Relaxed surfaces of LuAgS2 (R-3m)

Miller indices refer to the conventional cell with roughly a = 4.0 Å, c = 22.5 Å. A slab's termination, or an adsorbate's site, needn't be the most stable one. Unless it was free, the lattice is the bulk crystal's, which may come from another functional.

A (0001) slab (4 Ag, 4 Lu and 8 S atoms), relaxed in r2SCAN with the first 6 atoms held:
16
Lattice="3.9429 0 0 0 6.8294 0 0 0 30.2674" pbc="T T F"
S 0 2.276 12.786
S 1.971 5.691 12.786
Ag 0 2.276 15.134
Ag 1.971 5.691 15.134
S 0 2.276 17.481
S 1.971 5.691 17.481
Ag 0 2.227 8.994
S 1.971 3.48 9.887
S 0 6.778 9.934
Lu 1.971 1.111 11.357
Lu 0 4.574 11.398
Lu 0 0.027 18.91
Lu 1.971 3.394 18.869
S 1.971 1.19 20.333
S 0 4.488 20.38
Ag 1.971 5.741 21.273

A (0001) slab (2 Ag, 2 Lu and 4 S atoms), relaxed in r2SCAN with the first 3 atoms held:
8
Lattice="3.9429 0 0 -1.9715 3.4147 0 0 0 27.9196" pbc="T T F"
Lu 1.971 1.138 11.377
S 0 2.276 12.786
Ag 0 2.276 15.134
Ag 0 0 7.558
S 0 0 9.948
S 0 2.276 17.463
Lu 0 0 18.971
S 1.971 1.138 20.276

A (01-12) slab (5 Ag, 5 Lu and 10 S atoms), relaxed in r2SCAN:
20
Lattice="3.9429 0 0 0 7.851 0 0 0 29.6735" pbc="T T F"
S 0 1.271 7.969
Ag 0 3.456 8.785
Lu 1.971 7.63 8.779
S 0 5.814 8.977
Ag 1.971 2.463 10.826
S 1.971 0.094 11.31
Lu 0 6.148 11.67
S 1.971 4.454 12.162
S 0 6.556 14.299
Ag 0 0.955 14.837
Lu 1.971 4.881 14.837
S 0 3.205 15.375
S 1.971 5.307 17.512
Lu 0 3.613 18.003
S 1.971 1.816 18.363
Ag 1.971 7.298 18.848
S 0 3.947 20.697
Lu 1.971 2.131 20.894
Ag 0 6.305 20.888
S 0 0.639 21.705

A (01-15) slab (12 Ag, 12 Lu and 24 S atoms), relaxed in r2SCAN:
48
Lattice="7.8859 0 0 1.9715 9.4257 0 0 0 31.572" pbc="T T F"
S 5.921 4.998 8.811
S 1.952 5.093 8.839
S 1.979 1.566 9.011
S 5.903 1.54 9.074
Lu 3.892 3.383 9.27
Lu 7.927 3.355 9.268
Ag 7.888 8.514 9.416
Ag 1.942 6.776 10.447
Ag 5.926 6.752 10.356
Lu 1.976 1.059 11.547
Lu 5.906 1.219 11.733
S 5.959 8.708 11.711
S 3.89 2.947 11.822
S 7.932 2.928 11.816
S 1.923 8.743 11.764
Ag 8.114 4.856 13.122
Ag 3.706 4.775 13.275
S 1.997 0.916 14.29
S 5.887 0.94 14.408
Lu 5.914 8.528 14.404
S 7.911 6.749 14.471
S 3.918 6.754 14.511
Lu 1.971 8.591 14.459
Ag 2.11 2.858 15.633
Ag 5.776 2.74 15.939
Lu 7.886 6.433 17.113
S 1.946 8.275 17.101
S 5.939 8.27 17.061
S 1.998 4.658 17.164
Lu 3.943 6.496 17.168
S 5.889 4.682 17.282
Ag 4.18 0.823 18.297
Ag 7.658 0.742 18.45
S 3.996 2.651 19.75
S 7.839 2.67 19.756
Lu 1.98 4.379 19.839
S 7.934 6.281 19.808
S 3.899 6.316 19.861
Lu 5.91 4.539 20.025
Ag 7.916 8.247 21.125
Ag 3.931 8.272 21.216
Ag 1.969 6.51 22.156
Lu 3.994 2.215 22.302
Lu 7.844 2.243 22.304
S 1.983 4.058 22.498
S 5.907 4.032 22.561
S 5.934 0.505 22.733
S 1.964 0.6 22.761
